Relaxed structures from a DFT study of these cases:
- an O vacancy with added F near the interface of amorphous SiO2 on amorphous InGaZnO4 (model 2)
- an O vacancy near the interface of amorphous SiO2 on amorphous InGaZnO4 (model 2)

They can include metastable forms and reference structures, such as a clean host or a free molecule. Learned potentials proposed many of the starting structures, and made any amorphous part.

A periodic cell (FGa20In20O150Si35Zn20, charge +1), relaxed in r2SCAN:
246
Lattice="11 0 0 0 11 0 0 0 26.7144" pbc="T T T"
In 0.005 9.035 0.05
In 8.396 5.742 0.055
Zn 9.025 1.157 0.205
O 6.987 1.436 0.166
O 3.535 9.051 0.175
O 7.237 3.932 0.548
Zn 10.741 3.527 0.585
O 6.713 6.873 0.696
O 6.804 9.453 0.919
Zn 5.905 0.14 0.966
O 9.765 10.552 0.962
Ga 2.568 10.521 1.115
Zn 2.668 7.564 1.246
O 9.765 7.829 1.315
Zn 2.378 2.569 1.685
O 3.954 6.207 1.66
O 4.257 0.038 1.825
O 9.571 2.417 1.773
O 1.435 9.21 1.843
O 1.04 4.097 1.994
O 9.094 5.304 2.053
O 1.669 0.863 2.168
Zn 10.623 0.75 2.348
Zn 10.745 6.536 2.309
In 8.506 9.231 2.251
In 5.739 6.568 2.524
In 7.904 3.394 2.581
O 1.523 6.86 2.924
O 3.49 3.295 3.026
In 2.832 5.238 3.166
O 6.614 1.979 3.404
O 7.457 7.58 3.389
O 8.886 10.883 3.449
Ga 4.579 10.264 3.49
O 6.761 5.027 3.633
Ga 1.605 8.616 3.64
In 0.054 3.626 3.753
Ga 8.521 5.963 3.783
O 3.504 8.784 3.758
O 6.369 10.153 3.855
Zn 4.836 2.393 4.019
O 0.209 1.655 4.217
Zn 1.98 0.902 4.27
O 9.149 4.062 4.383
O 4.446 6.239 4.394
O 10.136 6.646 4.354
O 3.897 0.622 4.546
Ga 7.392 0.665 4.487
O 0.887 10.038 4.715
Zn 10.139 0.146 4.974
Zn 6.717 8.521 5.014
O 1.54 4.657 5.072
Ga 5.753 5.117 5.316
Ga 3.709 7.674 5.429
O 1.769 7.756 5.536
O 8.725 1.407 5.65
O 4.599 3.634 5.613
O 8.454 8.589 5.917
O 5.01 8.971 6
Ga 2.801 3.678 6.111
In 0.235 6.276 6.1
O 8.821 10.044 6.081
O 2.353 1.867 6.238
O 6.558 6.676 6.182
O 6.263 0.931 6.271
In 9.049 3.304 6.416
O 7.065 4.211 6.41
In 4.386 0.029 6.541
Ga 1.168 9.374 6.458
F 0.11 0.13 7.048
O 3.901 6.671 7.023
O 9.527 5.361 7.123
Zn 6.168 2.695 7.273
O 2.668 9.953 7.287
Zn 7.943 0.493 7.382
Ga 7.703 5.794 7.366
Ga 1.013 1.703 7.477
O 10.879 3.102 7.475
Zn 5.497 7.699 7.54
O 10.913 8.434 7.518
Ga 9.069 8.767 7.694
O 2.782 4.121 7.893
O 8.066 2.321 8.159
O 1.037 6.124 8.181
Ga 2.934 5.96 8.382
O 8.149 7.379 8.462
O 4.435 0.62 8.59
Zn 10.994 4.564 8.768
O 8.355 10.106 8.779
Zn 3.391 2.558 8.897
O 5.403 3.063 8.999
O 1.714 1.47 9.133
O 7.191 5.192 9.102
O 5.386 8.743 9.066
In 3.519 9.74 9.204
Ga 0.661 7.847 9.278
O 2.562 7.761 9.559
O 4.161 5.768 9.806
Ga 8.6 2.707 9.857
Ga 5.634 4.636 9.949
Ga 8.691 6.151 9.877
O 9.974 1.504 10.143
O 0.478 9.602 10.08
Zn 9.782 10.57 10.095
O 9.492 4.385 10.205
O 10.312 7.079 10.245
In 5.276 1.339 10.449
In 6.98 8.898 10.355
Ga 0.689 2.005 10.55
O 1.043 3.831 10.835
O 3.728 2.689 10.869
O 7.348 2.138 11.122
Ga 3.703 7.086 11.146
O 3.478 10.627 11.08
O 7.877 7.098 11.237
O 6.073 10.615 11.323
O 8.688 9.722 11.55
Ga 2.736 3.929 11.687
O 5.898 4.742 11.772
In 1.559 10.135 11.775
O 5.315 7.876 11.866
Zn 10.588 4.671 11.968
O 0.907 1.124 12.127
O 2.994 5.697 12.255
In 9.652 7.947 12.288
O 2.716 8.281 12.282
In 7.578 0.37 12.507
Zn 6.926 3.391 12.686
In 6.684 6.403 12.821
In 4.387 9.653 12.778
O 10.796 6.315 12.864
Zn 1.478 7.065 13.199
O 0.308 9.069 13.322
O 2.577 3.431 13.45
O 6.169 1.853 13.505
O 8.082 4.741 13.54
O 10.339 3.473 13.632
O 8.995 0.728 13.85
O 2.447 10.493 13.819
In 0.945 2.111 13.931
O 8.166 7.581 13.865
O 5.637 10.489 14.181
In 3.46 5.082 14.297
O 5.27 6.236 14.431
Si 1.14 9.863 14.511
Si 9.17 4.109 14.599
Si 5.612 1.002 14.779
O 0.173 0.085 15.01
O 2.171 6.521 15.095
Si 9.528 10.997 15.157
O 4.149 1.524 15.25
O 8.97 9.509 15.347
O 8.291 3.037 15.442
Si 8.17 8.12 15.391
O 4.026 8.254 15.635
Si 5.298 7.251 15.735
O 1.645 2.485 15.766
O 9.847 5.035 15.765
O 6.601 8.162 15.825
O 1.434 8.928 15.784
O 6.601 1.155 16.065
Si 2.522 7.779 16.08
Si 3.171 2.413 16.166
O 3.891 3.983 16.17
O 9.196 0.805 16.505
Si 7.987 1.869 16.512
O 8.873 7.255 16.539
O 5.091 6.229 16.973
Si 9.4 5.847 17.103
Si 4.654 4.749 17.449
O 3.185 1.947 17.697
O 2.552 7.515 17.655
O 5.921 3.894 17.877
O 8.233 5.078 17.916
O 7.981 2.432 18.021
O 10.564 6.167 18.178
O 0.757 0.781 18.424
Si 7.404 3.841 18.534
O 3.629 4.837 18.664
Si 2.026 1.77 18.808
Si 2.575 7.921 19.224
O 1.403 3.189 19.266
O 9.869 9.777 19.272
O 2.993 9.458 19.478
Si 10.858 0.053 19.579
Si 10.855 6.549 19.736
O 1.126 7.537 19.801
O 2.894 1.084 19.996
O 3.646 7.043 20.036
O 7.379 3.87 20.141
Si 3.795 5.451 20.165
O 9.927 1.138 20.368
O 0.128 5.147 20.524
O 9.681 7.425 20.451
Si 2.558 10.606 20.549
Si 9.287 8.991 20.617
Si 1.261 3.99 20.667
O 5.26 5.234 20.73
O 0.961 10.51 20.65
O 2.657 4.733 21.049
O 7.695 9.057 20.979
Si 6.501 4.453 21.373
Si 9.396 0.593 21.809
O 0.99 2.857 21.79
O 7.773 0.547 21.916
O 9.819 9.979 21.852
O 3.19 10.477 22.003
O 7.355 5.489 22.237
Si 7.241 10.02 22.236
O 5.887 3.254 22.262
O 5.65 9.883 22.343
O 10.046 1.515 22.964
Si 4.399 10.618 23.038
Si 0.471 2.262 23.187
O 4.867 1.118 23.396
O 9.635 4.989 23.389
O 8.832 7.406 23.368
Si 8.274 5.882 23.501
Si 5.314 2.641 23.619
O 7.844 9.733 23.726
O 1.399 1.216 24.034
O 3.965 3.388 24.189
O 0.494 3.485 24.233
O 0.951 6.023 24.282
Si 8.885 8.67 24.379
O 3.888 9.94 24.407
Si 10.794 4.902 24.483
O 6.463 2.815 24.765
O 3.223 7.366 24.826
O 10.324 9.179 24.831
O 7.557 5.621 24.898
Si 2.059 6.388 25.401
Si 4.007 8.675 25.389
O 5.591 8.344 25.455
Si 1.223 1.267 25.656
Si 3.47 3.54 25.716
O 8.184 8.177 25.794
O 2.753 4.971 25.926
O 10.246 4.919 26.035
O 10.804 1.832 26.2
O 2.39 2.373 26.26
O 1.556 10.814 26.279
Si 6.364 2.895 26.381
Si 6.755 8.239 26.536
O 1.304 7.161 26.609
O 4.759 3.18 26.683

A periodic cell (FGa20In20O150Si35Zn20, charge +1), relaxed in r2SCAN:
246
Lattice="11 0 0 0 11 0 0 0 26.7144" pbc="T T T"
In 8.386 5.782 0.087
In 10.998 9.017 0.067
Zn 9.024 1.153 0.233
O 6.986 1.456 0.18
O 3.523 9.015 0.171
O 7.238 3.953 0.547
Zn 10.721 3.526 0.575
O 6.696 6.908 0.762
O 6.793 9.485 0.903
Zn 5.886 0.166 0.969
O 9.767 10.543 0.981
Ga 2.551 10.501 1.116
Zn 2.695 7.49 1.207
O 9.739 7.827 1.325
Zn 2.351 2.564 1.613
O 3.961 6.134 1.69
O 4.23 0.035 1.808
O 9.569 2.432 1.795
O 1.462 9.166 1.861
O 1.024 4.068 1.984
O 1.629 0.869 2.125
O 9.082 5.324 2.092
In 8.479 9.25 2.261
Zn 10.597 0.728 2.387
Zn 10.704 6.57 2.372
In 7.891 3.429 2.575
In 5.698 6.67 2.603
O 1.511 6.779 2.917
O 3.334 3.16 3.14
In 2.821 5.167 3.178
O 6.584 2.031 3.388
O 8.817 10.937 3.428
O 7.467 7.643 3.462
Ga 4.576 10.23 3.466
O 6.758 5.066 3.635
Ga 1.756 8.505 3.6
O 3.677 8.627 3.637
In 0.015 3.562 3.724
Ga 8.483 5.984 3.818
O 6.359 10.172 3.807
Zn 4.824 2.384 4.052
Zn 2.045 1.124 4.169
O 0.162 1.592 4.252
O 9.137 4.031 4.404
O 4.432 6.176 4.42
O 10.073 6.686 4.423
O 3.909 0.594 4.516
Ga 7.307 0.686 4.455
O 0.141 9.57 4.731
O 1.565 10.16 4.66
Zn 9.963 0.112 5.029
O 1.514 4.626 5.073
Zn 6.901 8.678 5.132
Ga 5.768 5.122 5.325
Ga 3.789 7.65 5.444
O 1.847 7.735 5.509
O 4.601 3.636 5.623
O 8.636 1.317 5.697
O 5.017 8.996 5.998
Ga 2.803 3.684 6.124
In 0.254 6.24 6.086
O 6.645 6.732 6.127
O 8.353 9.574 6.084
O 6.18 0.965 6.245
O 2.386 1.86 6.236
In 9.03 3.244 6.421
O 7.06 4.221 6.413
In 4.313 0.045 6.534
Ga 1.19 9.298 6.471
F 0.118 0.073 6.945
O 3.981 6.652 7.046
O 9.552 5.299 7.122
Zn 7.825 0.399 7.34
Zn 6.142 2.7 7.278
Ga 7.74 5.797 7.326
O 2.643 9.941 7.339
Ga 1.017 1.65 7.444
O 10.873 3.04 7.448
Zn 5.57 7.724 7.524
O 10.887 8.412 7.503
Ga 9.034 8.838 7.59
O 2.783 4.128 7.9
O 8.032 2.284 8.147
O 1.047 6.119 8.148
O 8.211 7.396 8.35
Ga 2.949 5.975 8.385
O 4.439 0.624 8.595
Zn 10.97 4.55 8.71
O 8.379 10.136 8.789
Zn 3.379 2.554 8.898
O 5.399 3.084 9.009
O 1.704 1.449 9.11
O 7.175 5.263 9.066
O 5.419 8.744 9.064
In 3.55 9.726 9.219
Ga 0.645 7.844 9.262
O 2.554 7.75 9.549
Ga 8.594 2.693 9.833
O 4.15 5.765 9.825
Ga 8.694 6.177 9.834
Ga 5.646 4.666 9.932
O 9.977 1.513 10.139
O 0.467 9.587 10.081
Zn 9.791 10.581 10.093
O 9.475 4.386 10.164
O 10.32 7.055 10.24
In 5.283 1.359 10.449
In 6.998 8.943 10.357
Ga 0.695 2.005 10.535
O 1.042 3.828 10.829
O 3.699 2.661 10.867
O 7.35 2.145 11.118
O 3.478 10.61 11.088
Ga 3.695 7.082 11.158
O 7.873 7.124 11.196
O 6.072 10.633 11.326
O 8.694 9.738 11.558
Ga 2.733 3.925 11.682
O 5.914 4.753 11.754
In 1.555 10.127 11.769
Zn 10.576 4.679 11.931
O 5.303 7.883 11.876
O 0.908 1.118 12.114
O 2.987 5.691 12.262
In 9.653 7.951 12.273
O 2.701 8.272 12.285
In 7.577 0.384 12.513
Zn 6.935 3.402 12.679
In 6.686 6.417 12.8
In 4.377 9.652 12.794
O 10.782 6.311 12.856
Zn 1.466 7.054 13.202
O 0.302 9.067 13.321
O 2.583 3.42 13.446
O 6.164 1.871 13.504
O 8.086 4.755 13.529
O 10.341 3.483 13.616
O 9.002 0.748 13.846
O 8.161 7.593 13.845
O 2.444 10.488 13.817
In 0.939 2.113 13.914
O 5.644 10.502 14.179
In 3.458 5.074 14.297
O 5.272 6.224 14.421
Si 1.135 9.859 14.508
Si 9.175 4.12 14.585
Si 5.611 1.014 14.778
O 0.17 0.082 15.009
O 2.167 6.512 15.097
Si 9.525 0.008 15.153
O 4.144 1.52 15.252
O 8.947 9.526 15.333
O 8.295 3.049 15.429
Si 8.165 8.126 15.374
O 4.025 8.246 15.62
Si 5.295 7.239 15.723
O 1.635 2.478 15.755
O 9.85 5.04 15.757
O 6.599 8.149 15.816
O 1.432 8.922 15.779
O 6.601 1.174 16.062
Si 2.521 7.774 16.075
Si 3.159 2.406 16.162
O 3.881 3.976 16.172
O 9.195 0.816 16.501
Si 7.99 1.886 16.505
O 8.887 7.269 16.516
O 5.08 6.223 16.965
Si 9.396 5.857 17.089
Si 4.643 4.746 17.448
O 3.167 1.941 17.694
O 2.557 7.521 17.653
O 5.91 3.896 17.886
O 8.213 5.101 17.895
O 7.987 2.455 18.013
O 10.552 6.167 18.176
O 0.745 0.772 18.43
Si 7.401 3.86 18.527
O 3.615 4.835 18.662
Si 2.014 1.763 18.809
Si 2.571 7.918 19.224
O 1.39 3.18 19.271
O 9.861 9.769 19.281
O 2.986 9.453 19.489
Si 10.849 0.046 19.587
Si 10.847 6.544 19.733
O 1.12 7.529 19.795
O 2.885 1.08 19.997
O 3.639 7.037 20.038
O 7.386 3.897 20.137
Si 3.782 5.444 20.165
O 9.915 1.129 20.375
O 0.115 5.142 20.521
O 9.677 7.418 20.457
Si 9.281 8.982 20.625
Si 2.551 10.604 20.555
Si 1.247 3.985 20.669
O 5.244 5.217 20.735
O 0.953 10.507 20.659
O 2.642 4.729 21.049
O 7.689 9.042 20.989
Si 6.494 4.449 21.374
Si 9.384 0.583 21.817
O 0.973 2.858 21.798
O 7.762 0.532 21.925
O 9.811 9.971 21.861
O 3.185 10.483 22.01
Si 7.233 10.005 22.246
O 5.897 3.23 22.251
O 7.32 5.487 22.264
O 5.642 9.867 22.347
O 10.029 1.509 22.97
Si 4.397 10.61 23.043
Si 0.452 2.259 23.193
O 4.877 1.104 23.41
O 9.598 4.968 23.402
O 8.818 7.392 23.388
Si 8.245 5.872 23.526
Si 5.323 2.63 23.614
O 7.831 9.719 23.739
O 1.383 1.21 24.034
O 3.971 3.382 24.175
O 0.468 3.478 24.245
O 0.922 6.014 24.27
Si 8.869 8.656 24.397
O 3.887 9.93 24.412
Si 10.764 4.894 24.489
O 6.464 2.82 24.766
O 3.206 7.355 24.802
O 7.537 5.625 24.931
O 10.306 9.165 24.852
Si 2.041 6.38 25.376
Si 3.998 8.655 25.382
O 5.579 8.312 25.46
Si 1.212 1.248 25.656
Si 3.469 3.537 25.697
O 8.165 8.162 25.813
O 2.74 4.963 25.902
O 10.224 4.926 26.043
O 10.8 1.82 26.21
O 2.393 2.361 26.24
O 1.547 10.792 26.273
Si 6.366 2.913 26.381
O 1.299 7.149 26.595
Si 6.734 8.246 26.554
O 4.754 3.191 26.678

A periodic cell (FGa20In20O150Si35Zn20, charge +3), relaxed in r2SCAN:
246
Lattice="11 0 0 0 11 0 0 0 26.7144" pbc="T T T"
In 8.389 5.73 0.028
In 0.024 9.051 0.066
Zn 9.033 1.192 0.182
O 7.003 1.455 0.192
O 3.571 9.054 0.185
O 7.26 3.935 0.547
Zn 10.791 3.558 0.55
O 6.729 6.864 0.721
Zn 5.905 0.113 0.888
O 6.825 9.445 0.924
O 9.768 10.593 0.974
Ga 2.613 10.524 1.106
Zn 2.675 7.563 1.219
O 9.803 7.908 1.396
Zn 2.454 2.586 1.645
O 3.94 6.206 1.673
O 4.292 0.057 1.82
O 9.626 2.468 1.788
O 1.478 9.226 1.845
O 1.079 4.095 1.985
O 9.115 5.34 2.071
O 1.722 0.89 2.184
Zn 10.705 0.791 2.253
Zn 10.729 6.558 2.338
In 8.502 9.268 2.285
In 5.725 6.587 2.527
In 7.916 3.399 2.561
O 1.502 6.863 2.94
O 3.473 3.283 3.079
In 2.812 5.235 3.161
O 7.456 7.607 3.421
O 8.867 10.986 3.42
O 6.644 2.036 3.481
Ga 4.611 10.266 3.476
O 6.771 5.037 3.613
Ga 1.667 8.619 3.625
In 0.042 3.583 3.692
Ga 8.489 5.971 3.782
O 3.564 8.766 3.759
O 6.4 10.158 3.868
Zn 4.843 2.397 4.037
O 0.191 1.604 4.204
Zn 2.024 0.92 4.262
O 9.161 4.003 4.393
O 4.451 6.222 4.401
O 10.078 6.661 4.426
Ga 7.367 0.682 4.514
O 3.943 0.612 4.555
O 1.006 10.068 4.694
Zn 10.198 0.064 4.873
Zn 6.715 8.507 5.027
O 1.519 4.634 5.058
O 9.521 9.129 5.128
Ga 5.761 5.116 5.299
Ga 3.736 7.659 5.448
O 1.795 7.737 5.535
O 4.613 3.623 5.653
O 8.782 1.14 5.766
O 5.039 8.956 6.028
O 8.451 9.097 5.995
Ga 2.79 3.659 6.095
In 0.271 6.23 6.118
O 6.622 6.696 6.139
O 2.325 1.847 6.191
O 6.279 0.944 6.283
In 9.058 3.217 6.395
O 7.089 4.2 6.358
Ga 1.198 9.351 6.439
In 4.406 0.005 6.55
F 0.083 0.062 6.984
O 3.947 6.644 7.036
O 9.56 5.3 7.115
Zn 6.109 2.747 7.249
Ga 7.748 5.761 7.313
O 2.678 9.952 7.291
Ga 0.999 1.64 7.446
Zn 7.901 0.54 7.458
O 10.866 3.038 7.462
O 10.944 8.406 7.506
Zn 5.54 7.668 7.566
Ga 9.145 8.761 7.77
O 2.77 4.096 7.877
O 8.017 2.378 8.153
O 1.05 6.099 8.196
Ga 2.944 5.937 8.38
O 8.166 7.374 8.367
O 4.441 0.63 8.592
O 8.464 10.186 8.669
Zn 10.998 4.517 8.763
Zn 3.381 2.534 8.881
O 5.372 3.082 8.992
O 7.16 5.232 9.048
O 1.711 1.439 9.101
O 5.41 8.771 9.052
In 3.522 9.74 9.215
Ga 0.676 7.837 9.292
O 2.564 7.766 9.564
O 4.147 5.767 9.815
Ga 8.666 6.15 9.848
Ga 8.579 2.712 9.865
Ga 5.634 4.655 9.941
O 9.963 1.516 10.104
O 0.45 9.594 10.079
Zn 9.762 10.587 10.13
O 9.462 4.39 10.19
O 10.262 7.115 10.2
In 5.261 1.341 10.477
Ga 0.686 1.991 10.523
In 6.846 8.842 10.508
O 3.692 2.678 10.842
O 1.024 3.824 10.785
O 7.321 2.12 11.107
O 3.46 10.61 11.091
Ga 3.677 7.076 11.167
O 7.847 7.065 11.222
O 6.026 10.621 11.362
O 8.623 9.709 11.513
Ga 2.708 3.933 11.668
O 5.905 4.727 11.753
In 1.536 10.125 11.769
O 5.297 7.875 11.886
Zn 10.555 4.627 11.959
O 0.883 1.115 12.101
O 2.974 5.685 12.259
In 9.627 7.956 12.267
O 2.696 8.27 12.296
In 7.525 0.356 12.555
Zn 6.925 3.377 12.69
O 10.808 6.317 12.758
In 6.687 6.36 12.846
In 4.328 9.652 12.848
Zn 1.464 7.057 13.232
O 0.284 9.053 13.309
O 2.56 3.402 13.417
O 6.13 1.863 13.503
O 8.094 4.73 13.51
O 10.345 3.479 13.621
O 9.009 0.743 13.809
O 8.17 7.566 13.839
O 2.416 10.489 13.812
In 0.93 2.085 13.921
O 5.642 10.502 14.184
In 3.43 5.043 14.313
O 5.247 6.197 14.414
Si 1.11 9.849 14.507
Si 9.17 4.108 14.595
Si 5.589 1.015 14.794
O 0.153 0.079 14.997
Si 9.505 0.008 15.137
O 2.145 6.502 15.089
O 4.116 1.508 15.253
O 8.916 9.529 15.286
O 8.286 3.033 15.417
Si 8.159 8.119 15.369
O 4.008 8.233 15.581
O 1.628 2.499 15.746
O 9.836 5.052 15.744
Si 5.277 7.224 15.714
O 6.587 8.127 15.783
O 1.413 8.906 15.765
O 6.584 1.182 16.066
Si 2.51 7.767 16.073
Si 3.146 2.4 16.179
O 3.869 3.966 16.176
O 9.175 0.807 16.484
Si 7.978 1.884 16.512
O 8.897 7.285 16.511
O 5.059 6.217 16.956
Si 9.387 5.864 17.09
Si 4.634 4.741 17.455
O 2.563 7.528 17.646
O 3.146 1.925 17.701
O 5.903 3.885 17.874
O 8.187 5.109 17.863
O 7.993 2.461 18.01
O 10.537 6.161 18.181
O 0.731 0.778 18.447
Si 7.394 3.865 18.517
O 3.611 4.835 18.668
Si 2.002 1.764 18.831
Si 2.566 7.926 19.223
O 1.389 3.189 19.277
O 9.848 9.778 19.299
O 2.977 9.462 19.486
Si 10.84 0.05 19.607
Si 10.841 6.549 19.736
O 1.11 7.54 19.777
O 2.874 1.083 20.017
O 3.631 7.044 20.036
O 7.388 3.906 20.123
Si 3.781 5.453 20.17
O 9.914 1.133 20.406
O 0.118 5.153 20.53
O 9.674 7.421 20.468
Si 9.279 8.984 20.641
Si 2.545 10.601 20.566
Si 1.251 3.997 20.673
O 5.248 5.235 20.731
O 0.946 10.505 20.675
O 7.689 9.046 21.016
O 2.647 4.735 21.058
Si 6.506 4.475 21.357
Si 9.394 0.584 21.848
O 0.975 2.87 21.803
O 9.812 9.966 21.888
O 7.773 0.538 21.976
O 3.178 10.467 22.021
O 7.361 5.524 22.213
O 5.926 3.272 22.265
Si 7.235 10.01 22.267
O 5.645 9.882 22.369
O 10.053 1.502 23.004
Si 4.394 10.632 23.041
Si 0.472 2.266 23.196
O 4.856 1.138 23.383
O 9.628 4.97 23.389
O 8.873 7.395 23.398
Si 8.278 5.879 23.48
Si 5.329 2.652 23.604
O 7.824 9.7 23.767
O 1.418 1.229 24.044
O 3.99 3.416 24.187
O 0.494 3.485 24.259
O 0.949 6.035 24.274
Si 8.893 8.662 24.399
O 3.914 9.969 24.436
Si 10.798 4.909 24.472
O 6.47 2.803 24.77
O 3.227 7.385 24.829
O 7.54 5.612 24.875
O 10.319 9.21 24.863
Si 2.06 6.405 25.387
Si 4.031 8.684 25.386
O 5.612 8.331 25.467
Si 1.249 1.28 25.658
Si 3.488 3.568 25.704
O 8.216 8.131 25.825
O 2.753 4.989 25.924
O 10.248 4.946 26.032
O 10.832 1.838 26.231
O 2.417 2.389 26.265
O 1.572 10.832 26.303
Si 6.369 2.905 26.377
Si 6.775 8.224 26.545
O 1.301 7.178 26.602
O 4.771 3.211 26.693

A periodic cell (FGa20In20O150Si35Zn20, charge +1), relaxed in r2SCAN:
246
Lattice="11 0 0 0 11 0 0 0 26.7144" pbc="T T T"
In 8.329 5.641 0.002
O 6.967 1.364 0.13
In 0.041 9.028 0.096
Zn 9.02 1.095 0.162
O 3.588 9.089 0.184
O 7.201 3.864 0.508
Zn 10.698 3.513 0.564
O 6.734 6.845 0.717
Zn 5.925 0.064 0.98
O 6.88 9.415 0.981
O 9.817 10.549 0.98
Ga 2.594 10.58 1.108
Zn 2.729 7.604 1.25
O 9.868 7.861 1.446
O 9.511 2.394 1.66
Zn 2.298 2.666 1.677
O 3.998 6.24 1.689
O 4.276 0.058 1.843
O 1.505 9.247 1.831
O 0.94 4.184 2.008
O 9.051 5.258 1.994
O 1.664 0.928 2.139
Zn 10.829 6.402 2.201
Zn 10.619 0.845 2.322
In 8.604 9.251 2.347
In 7.872 3.33 2.535
In 5.771 6.631 2.562
O 1.557 6.894 2.919
O 3.431 3.337 3.032
In 2.865 5.298 3.208
O 8.796 0.055 3.36
O 6.554 1.993 3.429
O 7.542 7.575 3.464
Ga 4.579 10.273 3.506
O 6.75 5.032 3.612
Ga 1.655 8.646 3.615
Ga 8.523 5.896 3.718
In 0.033 3.751 3.841
O 3.557 8.763 3.766
O 6.36 10.132 3.889
Zn 4.778 2.412 3.998
Zn 1.958 0.944 4.229
O 0.174 1.719 4.217
O 9.034 3.85 4.343
O 10.254 6.207 4.283
O 4.468 6.263 4.43
O 3.883 0.644 4.532
Ga 7.334 0.669 4.481
O 1.059 10.118 4.657
Zn 10.124 0.095 4.87
O 1.592 4.673 5.113
Zn 6.782 8.532 5.074
O 9.707 9.149 5.203
Ga 5.771 5.128 5.301
Ga 3.716 7.706 5.461
O 1.756 7.772 5.53
O 4.608 3.639 5.625
O 8.694 1.145 5.762
O 5.021 8.991 6.044
O 8.442 9.181 6.001
Ga 2.815 3.665 6.138
In 0.275 6.287 6.108
O 6.603 6.709 6.174
O 6.2 0.956 6.295
O 2.37 1.848 6.268
In 9.002 3.178 6.367
O 7.063 4.212 6.395
Ga 1.103 9.393 6.405
In 4.311 0.056 6.537
F 0.056 0.09 7.015
O 3.899 6.683 7.047
O 9.546 5.309 7.085
Zn 6.088 2.734 7.253
Ga 7.734 5.768 7.334
O 2.614 9.948 7.284
Zn 7.832 0.496 7.432
O 10.841 3.041 7.415
Ga 0.987 1.653 7.459
Zn 5.512 7.692 7.555
O 10.925 8.425 7.558
Ga 9.098 8.775 7.689
O 2.784 4.115 7.914
O 8.017 2.348 8.153
O 1.027 6.107 8.19
Ga 2.923 5.954 8.394
O 8.187 7.372 8.39
O 4.399 0.624 8.601
Zn 10.9 4.557 8.653
O 8.399 10.155 8.699
Zn 3.349 2.539 8.912
O 5.378 3.075 9.008
O 1.665 1.455 9.13
O 7.169 5.231 9.079
O 5.382 8.749 9.076
In 3.495 9.732 9.188
Ga 0.651 7.845 9.29
O 2.544 7.758 9.577
Ga 8.575 2.721 9.845
O 4.155 5.78 9.817
Ga 5.628 4.65 9.94
Ga 8.678 6.167 9.855
O 9.941 1.516 10.149
O 0.443 9.595 10.103
Zn 9.764 10.583 10.081
O 9.479 4.395 10.169
O 10.291 7.085 10.252
In 5.259 1.347 10.444
In 6.894 8.878 10.444
Ga 0.66 2.009 10.556
O 3.695 2.661 10.878
O 1.031 3.817 10.868
O 7.33 2.147 11.115
O 3.459 10.598 11.077
Ga 3.683 7.086 11.159
O 7.855 7.091 11.224
O 6.044 10.637 11.347
O 8.646 9.721 11.516
Ga 2.723 3.916 11.698
O 5.892 4.743 11.764
In 1.542 10.136 11.773
Zn 10.583 4.682 11.945
O 5.305 7.885 11.881
O 0.882 1.118 12.13
O 2.982 5.687 12.26
In 9.643 7.956 12.268
O 2.701 8.27 12.304
In 7.574 0.39 12.497
Zn 6.911 3.391 12.688
In 6.683 6.39 12.827
In 4.351 9.662 12.805
O 10.772 6.317 12.861
Zn 1.458 7.051 13.203
O 0.287 9.073 13.318
O 6.165 1.852 13.51
O 2.582 3.416 13.461
O 8.072 4.742 13.538
O 10.332 3.478 13.623
O 9.001 0.721 13.835
O 8.155 7.592 13.847
O 2.433 10.492 13.82
In 0.934 2.113 13.929
O 5.62 10.487 14.194
In 3.452 5.074 14.3
O 5.264 6.224 14.428
Si 1.125 9.858 14.508
Si 9.165 4.11 14.593
Si 5.603 1 14.784
O 0.166 0.081 15.014
O 2.156 6.508 15.09
Si 9.522 10.996 15.151
O 4.142 1.526 15.251
O 8.955 9.512 15.341
O 8.284 3.034 15.428
Si 8.161 8.121 15.378
O 4.015 8.244 15.616
Si 5.289 7.244 15.728
O 1.632 2.474 15.77
O 9.842 5.03 15.763
O 6.593 8.155 15.814
O 1.423 8.916 15.774
O 6.596 1.156 16.067
Si 2.512 7.769 16.068
Si 3.159 2.408 16.169
O 3.872 3.982 16.174
O 9.191 0.806 16.495
Si 7.983 1.87 16.505
O 8.871 7.254 16.52
O 5.083 6.227 16.969
Si 9.392 5.849 17.096
Si 4.648 4.747 17.446
O 2.549 7.5 17.64
O 3.183 1.937 17.698
O 5.917 3.886 17.855
O 8.217 5.086 17.903
O 7.987 2.436 18.011
O 10.549 6.171 18.177
O 0.758 0.784 18.441
Si 7.398 3.842 18.518
O 3.636 4.839 18.67
Si 2.034 1.767 18.82
Si 2.572 7.924 19.204
O 1.423 3.194 19.268
O 9.874 9.777 19.294
O 2.981 9.465 19.436
Si 10.864 0.054 19.598
Si 10.856 6.551 19.733
O 1.125 7.543 19.785
O 2.902 1.079 20.007
O 3.645 7.057 20.025
O 7.366 3.862 20.122
Si 3.804 5.467 20.165
O 9.934 1.137 20.389
O 0.14 5.151 20.516
O 9.694 7.425 20.467
Si 2.568 10.591 20.54
Si 9.306 8.991 20.644
Si 1.277 3.998 20.666
O 5.274 5.269 20.724
O 0.971 10.506 20.661
O 7.718 9.051 21.021
O 2.67 4.747 21.052
Si 6.51 4.47 21.356
Si 9.415 0.595 21.837
O 1.002 2.865 21.785
O 9.843 9.982 21.876
O 7.794 0.54 21.964
O 3.219 10.403 21.977
O 7.404 5.499 22.186
O 5.883 3.287 22.255
Si 7.275 10.009 22.286
O 5.687 9.867 22.382
O 10.066 1.53 22.979
Si 4.411 10.602 23.024
Si 0.493 2.278 23.189
O 4.827 1.129 23.313
O 9.67 5 23.377
O 8.857 7.404 23.381
Si 8.298 5.877 23.472
Si 5.293 2.636 23.586
O 7.883 9.721 23.776
O 1.427 1.228 24.021
O 3.953 3.385 24.176
O 0.529 3.507 24.228
O 0.985 6.042 24.304
Si 8.924 8.648 24.416
O 3.925 9.945 24.411
Si 10.823 4.921 24.48
O 6.442 2.757 24.736
O 7.532 5.585 24.837
O 3.27 7.376 24.861
O 10.361 9.155 24.871
Si 2.099 6.398 25.423
Si 4.061 8.691 25.407
O 5.649 8.373 25.494
Si 1.226 1.269 25.642
Si 3.466 3.531 25.705
O 8.236 8.119 25.829
O 2.792 4.979 25.939
O 10.245 4.932 26.021
O 10.792 1.817 26.153
O 2.356 2.404 26.257
O 1.59 10.828 26.267
Si 6.337 2.815 26.35
O 1.343 7.154 26.642
Si 6.811 8.224 26.579
O 4.743 3.119 26.663
